Relaxed crystal structures

CaSbF5 (Pbcm), relaxed in r2SCAN:
{"group": "Pbcm", "cell": {"a": 4.108, "b": 8.273, "c": 11.377}, "sites": [["Ca", "4c", -0.0131, 0.25, 0], ["Sb", "4d", 0.3699, 0.0571, 0.25], ["F", "4d", 0.0243, 0.2209, 0.25], ["F", "8e", 0.0525, 0.5121, 0.6099], ["F", "8e", 0.5043, 0.7163, 0.109]]}

SrAsF5 (Pbcm), relaxed in r2SCAN:
{"group": "Pbcm", "cell": {"a": 4.407, "b": 8.726, "c": 10.788}, "sites": [["Sr", "4c", 0.0094, 0.25, 0], ["As", "4d", 0.3695, 0.0653, 0.25], ["F", "4d", 0.0887, 0.2144, 0.25], ["F", "8e", 0.098, 0.5108, 0.6176], ["F", "8e", 0.4746, 0.6968, 0.1154]]}
